Relaxed structures from a DFT study of W(CO)6 adsorbed on bare MgO(100)

They can include metastable forms and reference structures, such as a clean host or a free molecule. Learned potentials proposed many of the starting structures, and made any amorphous part.

A slab (C6Mg48O54W), relaxed in r2SCAN+rVV10 with the first 32 atoms held:
109
Lattice="11.8655 0 0 0 11.8655 0 0 0 25" pbc="T T F"
O 1.464 1.476 5
O 4.431 1.476 5
O 7.397 1.476 5
O 10.364 1.476 5
Mg 2.948 2.96 5.04
Mg 5.915 2.96 5.04
Mg 8.881 2.96 5.04
Mg 11.847 2.96 5.04
O 1.464 4.442 5
O 4.431 4.442 5
O 7.397 4.442 5
O 10.364 4.442 5
Mg 2.948 5.926 5.04
Mg 5.915 5.926 5.04
Mg 8.881 5.926 5.04
Mg 11.847 5.926 5.04
O 1.464 7.408 5
O 4.431 7.408 5
O 7.397 7.408 5
O 10.364 7.408 5
Mg 2.948 8.892 5.04
Mg 5.915 8.892 5.04
Mg 8.881 8.892 5.04
Mg 11.847 8.892 5.04
O 1.464 10.375 5
O 4.431 10.375 5
O 7.397 10.375 5
O 10.364 10.375 5
Mg 2.948 11.859 5.04
Mg 5.915 11.859 5.04
Mg 8.881 11.859 5.04
Mg 11.847 11.859 5.04
Mg 1.461 1.472 7.034
O 2.926 0.011 7.141
Mg 4.441 1.483 7.131
Mg 7.395 1.482 7.12
Mg 10.365 1.47 7.139
O 0 2.938 7.141
O 2.922 2.934 7.148
O 5.912 2.958 7.124
O 8.885 2.963 7.115
Mg 4.438 4.449 7.131
Mg 7.389 4.44 7.126
Mg 1.471 4.452 7.131
Mg 10.348 4.456 7.109
O 2.947 5.923 7.124
O 5.916 5.927 7.116
O 8.877 5.929 7.114
O 11.839 5.926 7.111
Mg 1.47 7.406 7.12
Mg 4.429 7.4 7.126
Mg 7.396 7.407 7.117
Mg 10.359 7.413 7.118
O 2.951 8.897 7.115
O 5.918 8.888 7.114
O 8.881 8.892 7.115
O 11.845 8.899 7.119
Mg 1.459 10.377 7.139
Mg 4.445 10.359 7.109
Mg 7.401 10.371 7.117
Mg 10.364 10.375 7.127
O 5.915 11.851 7.111
O 8.888 11.857 7.119
O 0.004 0.016 7.166
O 4.42 1.444 9.196
O 7.407 1.467 9.222
O 10.375 1.5 9.223
Mg 3.026 3.038 9.243
Mg 8.861 2.963 9.203
Mg 11.758 3.059 9.196
O 1.433 4.432 9.195
O 7.401 4.445 9.233
O 4.445 4.455 9.219
O 10.341 4.468 9.228
Mg 5.913 5.925 9.205
Mg 8.87 5.932 9.202
Mg 11.843 5.949 9.191
O 1.456 7.418 9.221
O 4.434 7.412 9.232
O 7.397 7.409 9.234
O 10.362 7.41 9.23
Mg 2.951 8.872 9.202
Mg 5.921 8.881 9.202
Mg 8.875 8.886 9.203
Mg 11.849 8.878 9.202
O 1.489 10.386 9.222
O 4.457 10.352 9.228
O 7.399 10.373 9.23
O 10.341 10.352 9.24
Mg 3.048 11.769 9.196
Mg 5.938 11.854 9.191
Mg 8.866 11.861 9.202
Mg 5.933 2.952 9.28
Mg 2.941 5.945 9.28
Mg 11.758 11.769 9.355
O 1.553 1.565 9.569
C 1.392 1.404 10.957
O 0.542 0.551 11.244
O 5.528 2.692 11.594
O 2.696 5.549 11.584
C 4.416 2.548 11.91
C 2.545 4.438 11.898
W 2.522 2.55 12.567
C 2.737 0.63 13.305
C 0.591 2.803 13.257
O 11.389 2.995 13.614
O 2.906 11.437 13.699
C 3.232 3.273 14.303
O 3.619 3.67 15.309

A slab (C6Mg48O54W), relaxed in r2SCAN+rVV10 with the first 32 atoms held:
109
Lattice="11.8655 0 0 0 11.8655 0 0 0 25" pbc="T T F"
O 1.464 1.476 5
O 4.431 1.476 5
O 7.397 1.476 5
O 10.364 1.476 5
Mg 2.948 2.96 5.04
Mg 5.915 2.96 5.04
Mg 8.881 2.96 5.04
Mg 11.847 2.96 5.04
O 1.464 4.442 5
O 4.431 4.442 5
O 7.397 4.442 5
O 10.364 4.442 5
Mg 2.948 5.926 5.04
Mg 5.915 5.926 5.04
Mg 8.881 5.926 5.04
Mg 11.847 5.926 5.04
O 1.464 7.408 5
O 4.431 7.408 5
O 7.397 7.408 5
O 10.364 7.408 5
Mg 2.948 8.892 5.04
Mg 5.915 8.892 5.04
Mg 8.881 8.892 5.04
Mg 11.847 8.892 5.04
O 1.464 10.375 5
O 4.431 10.375 5
O 7.397 10.375 5
O 10.364 10.375 5
Mg 2.948 11.859 5.04
Mg 5.915 11.859 5.04
Mg 8.881 11.859 5.04
Mg 11.847 11.859 5.04
Mg 1.463 1.477 7.124
Mg 4.431 1.478 7.119
Mg 7.398 1.477 7.117
Mg 10.364 1.476 7.12
O 2.947 2.958 7.127
O 5.915 2.959 7.119
O 8.88 2.961 7.118
O 11.848 2.96 7.121
Mg 1.467 4.441 7.123
Mg 4.43 4.442 7.122
Mg 7.397 4.443 7.119
Mg 10.364 4.443 7.119
O 2.948 5.926 7.121
O 5.915 5.926 7.119
O 8.881 5.926 7.12
O 11.848 5.926 7.121
Mg 1.467 7.41 7.123
Mg 4.43 7.409 7.122
Mg 7.397 7.408 7.119
Mg 10.364 7.408 7.119
O 2.947 8.893 7.126
O 5.915 8.892 7.119
O 8.88 8.89 7.118
O 11.848 8.891 7.121
Mg 1.463 10.374 7.124
Mg 4.431 10.373 7.119
Mg 7.398 10.375 7.117
Mg 10.364 10.376 7.12
O 2.945 11.858 7.118
O 5.915 11.858 7.116
O 8.879 11.858 7.118
O 11.848 11.858 7.125
O 4.435 1.469 9.234
O 7.397 1.476 9.241
O 10.358 1.482 9.23
Mg 2.953 2.962 9.227
Mg 5.915 2.959 9.196
Mg 8.88 2.959 9.196
Mg 11.845 2.961 9.195
O 1.464 4.443 9.245
O 4.435 4.444 9.238
O 7.399 4.442 9.241
O 10.364 4.443 9.242
Mg 2.95 5.926 9.201
Mg 5.914 5.926 9.198
Mg 8.881 5.926 9.199
Mg 11.848 5.926 9.201
O 1.464 7.409 9.245
O 4.435 7.408 9.239
O 7.399 7.409 9.241
O 10.364 7.408 9.242
Mg 2.953 8.889 9.225
Mg 5.915 8.892 9.196
Mg 8.88 8.892 9.196
Mg 11.845 8.891 9.196
O 4.435 10.381 9.233
O 7.397 10.375 9.241
O 10.358 10.37 9.229
Mg 2.949 11.858 9.178
Mg 5.915 11.858 9.19
Mg 8.88 11.858 9.197
Mg 11.834 11.858 9.218
O 1.463 1.473 9.257
O 1.464 10.378 9.258
O 3.18 2.535 11.813
O 11.477 11.861 11.796
O 3.203 9.361 11.854
C 2.896 1.585 12.384
C 2.912 10.317 12.412
C 0.55 0.007 12.453
W 2.262 0.027 13.554
C 4.066 0.05 14.539
C 1.496 1.444 14.818
C 1.509 10.497 14.852
O 5.077 0.065 15.069
O 1.052 2.215 15.534
O 1.071 9.743 15.59

A slab (C6Mg48O54W), relaxed in r2SCAN+rVV10 with the first 32 atoms held:
109
Lattice="11.8655 0 0 0 11.8655 0 0 0 25" pbc="T T F"
O 1.464 1.476 5
O 4.431 1.476 5
O 7.397 1.476 5
O 10.364 1.476 5
Mg 2.948 2.96 5.04
Mg 5.915 2.96 5.04
Mg 8.881 2.96 5.04
Mg 11.847 2.96 5.04
O 1.464 4.442 5
O 4.431 4.442 5
O 7.397 4.442 5
O 10.364 4.442 5
Mg 2.948 5.926 5.04
Mg 5.915 5.926 5.04
Mg 8.881 5.926 5.04
Mg 11.847 5.926 5.04
O 1.464 7.408 5
O 4.431 7.408 5
O 7.397 7.408 5
O 10.364 7.408 5
Mg 2.948 8.892 5.04
Mg 5.915 8.892 5.04
Mg 8.881 8.892 5.04
Mg 11.847 8.892 5.04
O 1.464 10.375 5
O 4.431 10.375 5
O 7.397 10.375 5
O 10.364 10.375 5
Mg 2.948 11.859 5.04
Mg 5.915 11.859 5.04
Mg 8.881 11.859 5.04
Mg 11.847 11.859 5.04
Mg 1.465 1.476 7.12
Mg 4.431 1.476 7.12
Mg 7.398 1.476 7.119
Mg 10.363 1.476 7.119
O 2.948 2.961 7.119
O 5.916 2.96 7.119
O 8.881 2.959 7.12
O 11.845 2.96 7.119
Mg 1.464 4.442 7.118
Mg 4.431 4.442 7.118
Mg 7.398 4.443 7.119
Mg 10.363 4.443 7.119
O 2.948 5.924 7.116
O 5.915 5.925 7.119
O 8.881 5.924 7.119
O 11.847 5.925 7.119
Mg 1.462 7.409 7.119
Mg 4.434 7.409 7.12
Mg 7.397 7.41 7.123
Mg 10.365 7.41 7.122
O 2.948 8.894 7.118
O 5.913 8.893 7.127
O 8.881 8.892 7.121
O 11.848 8.893 7.127
Mg 1.463 10.377 7.123
Mg 4.432 10.376 7.123
Mg 7.396 10.373 7.123
Mg 10.365 10.373 7.123
O 2.948 11.858 7.123
O 5.915 11.858 7.121
O 8.881 11.858 7.121
O 11.847 11.857 7.121
Mg 2.947 0.005 9.212
O 1.46 1.48 9.231
O 4.436 1.48 9.232
O 7.398 1.476 9.242
O 10.363 1.476 9.242
Mg 2.948 2.96 9.199
Mg 5.914 2.959 9.197
Mg 8.88 2.959 9.2
Mg 11.847 2.959 9.197
O 1.465 4.443 9.241
O 4.431 4.443 9.241
O 7.397 4.441 9.241
O 10.364 4.441 9.241
Mg 2.948 5.924 9.19
Mg 5.915 5.925 9.196
Mg 8.881 5.926 9.198
Mg 11.847 5.925 9.197
O 1.472 7.405 9.234
O 4.424 7.405 9.234
O 7.399 7.404 9.238
O 10.363 7.405 9.239
Mg 2.948 8.891 9.178
Mg 5.919 8.888 9.229
Mg 8.881 8.89 9.201
Mg 11.843 8.887 9.227
O 7.398 10.377 9.244
O 10.364 10.376 9.245
Mg 5.915 11.86 9.195
Mg 8.88 11.857 9.2
Mg 11.846 11.86 9.196
O 1.468 10.377 9.256
O 4.426 10.378 9.255
O 5.531 8.734 11.742
O 0.419 8.682 11.796
O 2.922 0.397 11.902
C 1.394 8.935 12.341
C 4.561 8.975 12.302
C 2.943 11.291 12.507
W 2.987 9.508 13.499
C 3.037 7.629 14.324
O 3.068 6.571 14.75
C 4.398 10.199 14.812
C 1.602 10.139 14.87
O 5.162 10.598 15.561
O 0.857 10.501 15.657

A slab (C6Mg48O54W), relaxed in r2SCAN+rVV10 with the first 32 atoms held:
109
Lattice="11.8655 0 0 0 11.8655 0 0 0 25" pbc="T T F"
O 1.464 1.476 5
O 4.431 1.476 5
O 7.397 1.476 5
O 10.364 1.476 5
Mg 2.948 2.96 5.04
Mg 5.915 2.96 5.04
Mg 8.881 2.96 5.04
Mg 11.847 2.96 5.04
O 1.464 4.442 5
O 4.431 4.442 5
O 7.397 4.442 5
O 10.364 4.442 5
Mg 2.948 5.926 5.04
Mg 5.915 5.926 5.04
Mg 8.881 5.926 5.04
Mg 11.847 5.926 5.04
O 1.464 7.408 5
O 4.431 7.408 5
O 7.397 7.408 5
O 10.364 7.408 5
Mg 2.948 8.892 5.04
Mg 5.915 8.892 5.04
Mg 8.881 8.892 5.04
Mg 11.847 8.892 5.04
O 1.464 10.375 5
O 4.431 10.375 5
O 7.397 10.375 5
O 10.364 10.375 5
Mg 2.948 11.859 5.04
Mg 5.915 11.859 5.04
Mg 8.881 11.859 5.04
Mg 11.847 11.859 5.04
Mg 1.466 1.477 7.124
Mg 4.431 1.476 7.12
Mg 7.397 1.476 7.118
Mg 10.364 1.478 7.12
O 2.947 2.96 7.121
O 5.915 2.961 7.118
O 8.88 2.959 7.119
O 11.848 2.958 7.127
Mg 1.462 4.441 7.123
Mg 4.431 4.443 7.119
Mg 7.397 4.443 7.119
Mg 10.365 4.442 7.123
O 2.947 5.926 7.121
O 5.914 5.926 7.12
O 8.879 5.926 7.119
O 11.847 5.926 7.122
Mg 1.462 7.41 7.123
Mg 4.431 7.408 7.119
Mg 7.397 7.408 7.119
Mg 10.365 7.409 7.122
O 2.947 8.891 7.121
O 5.915 8.89 7.118
O 8.88 8.892 7.119
O 11.848 8.893 7.126
Mg 1.466 10.374 7.123
Mg 4.431 10.376 7.12
Mg 7.397 10.375 7.118
Mg 10.364 10.373 7.119
O 2.947 11.858 7.124
O 5.916 11.858 7.119
O 8.879 11.858 7.116
O 11.85 11.858 7.118
O 4.436 1.481 9.231
O 7.398 1.476 9.241
O 10.359 1.469 9.234
Mg 2.95 2.96 9.196
Mg 5.914 2.959 9.197
Mg 8.88 2.959 9.196
Mg 11.842 2.963 9.229
O 1.466 4.443 9.245
O 4.431 4.443 9.242
O 7.396 4.442 9.241
O 10.359 4.444 9.238
Mg 2.947 5.925 9.201
Mg 5.914 5.926 9.2
Mg 8.88 5.926 9.198
Mg 11.845 5.926 9.202
O 1.466 7.409 9.245
O 4.431 7.408 9.242
O 7.396 7.409 9.241
O 10.36 7.408 9.239
Mg 2.95 8.891 9.196
Mg 5.914 8.892 9.197
Mg 8.88 8.892 9.197
Mg 11.843 8.888 9.226
O 4.436 10.37 9.23
O 7.398 10.375 9.241
O 10.36 10.382 9.234
Mg 2.961 11.858 9.214
Mg 5.915 11.858 9.198
Mg 8.879 11.858 9.19
Mg 11.846 11.858 9.178
O 1.467 1.472 9.256
O 1.466 10.379 9.257
O 11.651 2.553 11.765
O 11.625 9.327 11.806
O 3.338 11.845 11.856
C 0.042 1.589 12.326
C 0.025 10.296 12.353
C 2.377 11.86 12.478
W 0.618 0.017 13.508
C 10.63 0.033 14.391
C 1.326 1.429 14.812
C 1.308 10.492 14.844
O 9.587 0.038 14.855
O 1.736 2.193 15.556
O 1.706 9.74 15.606
